Relaxed crystal structures

Sc6Sb5Te (C2/m), relaxed in r2SCAN+rVV10:
{"group": "C2/m", "cell": {"a": 7.171, "b": 12.435, "c": 7.171, "beta": 109.44}, "sites": [["Sc", "4i", 0.2449, 0, 0.7521], ["Sc", "8j", 0.2457, 0.1696, 0.2463], ["Sb", "2a", 0, 0, 0], ["Sb", "4g", 0, 0.3355, 0], ["Sb", "4h", 0, 0.1671, 0.5], ["Te", "2d", 0, 0.5, 0.5]]}

Sc5Te8 (C2/m), relaxed in r2SCAN+rVV10:
{"group": "C2/m", "cell": {"a": 13.541, "b": 8.198, "c": 9.709, "beta": 133.4}, "sites": [["Sc", "2a", 0, 0, 0], ["Sc", "4h", 0, 0.263, 0.5], ["Sc", "4i", 0.2637, 0, 0.0094], ["Te", "4i", 0.0344, 0, 0.3295], ["Te", "4i", 0.4525, 0, 0.6658], ["Te", "8j", 0.2073, 0.2479, 0.1699]]}

SbTe3 (P4/mmm), relaxed in r2SCAN+rVV10:
{"group": "P4/mmm", "cell": {"a": 4.46, "c": 6.299}, "sites": [["Sb", "1a", 0, 0, 0], ["Te", "1b", 0, 0, 0.5], ["Te", "1c", 0.5, 0.5, 0], ["Te", "1d", 0.5, 0.5, 0.5]]}

Sc3Te (Cmcm), relaxed in r2SCAN+rVV10:
{"group": "Cmcm", "cell": {"a": 3.749, "b": 11.232, "c": 8.924}, "sites": [["Sc", "4c", 0, 0.0548, 0.25], ["Sc", "8f", 0, 0.3662, 0.0368], ["Te", "4c", 0, 0.7651, 0.25]]}

Sc5Sb2 (Cmcm), relaxed in r2SCAN+rVV10:
{"group": "Cmcm", "cell": {"a": 4.237, "b": 36.41, "c": 4.213}, "sites": [["Sc", "4c", 0, 0.0343, 0.25], ["Sc", "4c", 0, 0.2499, 0.25], ["Sc", "4c", 0, 0.4645, 0.25], ["Sc", "4c", 0, 0.61, 0.25], ["Sc", "4c", 0, 0.8239, 0.25], ["Sb", "4c", 0, 0.6901, 0.25], ["Sb", "4c", 0, 0.9046, 0.25]]}

Sc3Sb2 (P4/nmm), relaxed in r2SCAN+rVV10:
{"group": "P4/nmm", "origin": 1, "cell": {"a": 4.183, "c": 13.677}, "sites": [["Sc", "2a", 0, 0, 0], ["Sb", "2c", 0, 0.5, 0.1626], ["Sc", "2c", 0, 0.5, 0.3882], ["Sb", "2c", 0, 0.5, 0.6002], ["Sc", "2c", 0, 0.5, 0.8049]]}

ScSb (Fm-3m), relaxed in r2SCAN+rVV10:
{"group": "Fm-3m", "cell": {"a": 5.859}, "sites": [["Sc", "4a", 0, 0, 0], ["Sb", "4b", 0.5, 0.5, 0.5]]}

Sc5Te3 (P63/mcm), relaxed in r2SCAN+rVV10:
{"group": "P6_3/mcm", "cell": {"a": 8.488, "c": 5.759}, "sites": [["Sc", "4d", "1/3", "2/3", 0], ["Sc", "6g", 0.2566, 0, 0.25], ["Te", "6g", 0.6185, 0, 0.25]]}

Sc3Sb2Te (Immm), relaxed in r2SCAN+rVV10:
{"group": "Immm", "cell": {"a": 4.144, "b": 5.854, "c": 12.445}, "sites": [["Sc", "2a", 0, 0, 0], ["Sc", "4i", 0, 0, 0.3267], ["Sb", "4j", 0.5, 0, 0.1648], ["Te", "2d", 0.5, 0, 0.5]]}

Sc5Sb4Te (Immm), relaxed in r2SCAN+rVV10:
{"group": "Immm", "cell": {"a": 4.145, "b": 5.854, "c": 20.718}, "sites": [["Sc", "2a", 0, 0, 0], ["Sc", "4i", 0, 0, 0.1993], ["Sc", "4i", 0, 0, 0.3956], ["Sb", "4j", 0.5, 0, 0.0993], ["Sb", "4j", 0.5, 0, 0.2991], ["Te", "2d", 0.5, 0, 0.5]]}

Sc2Sb (P4/nmm), relaxed in r2SCAN+rVV10:
{"group": "P4/nmm", "origin": 1, "cell": {"a": 4.202, "c": 7.813}, "sites": [["Sc", "2a", 0, 0, 0], ["Sb", "2c", 0, 0.5, 0.28], ["Sc", "2c", 0, 0.5, 0.6549]]}
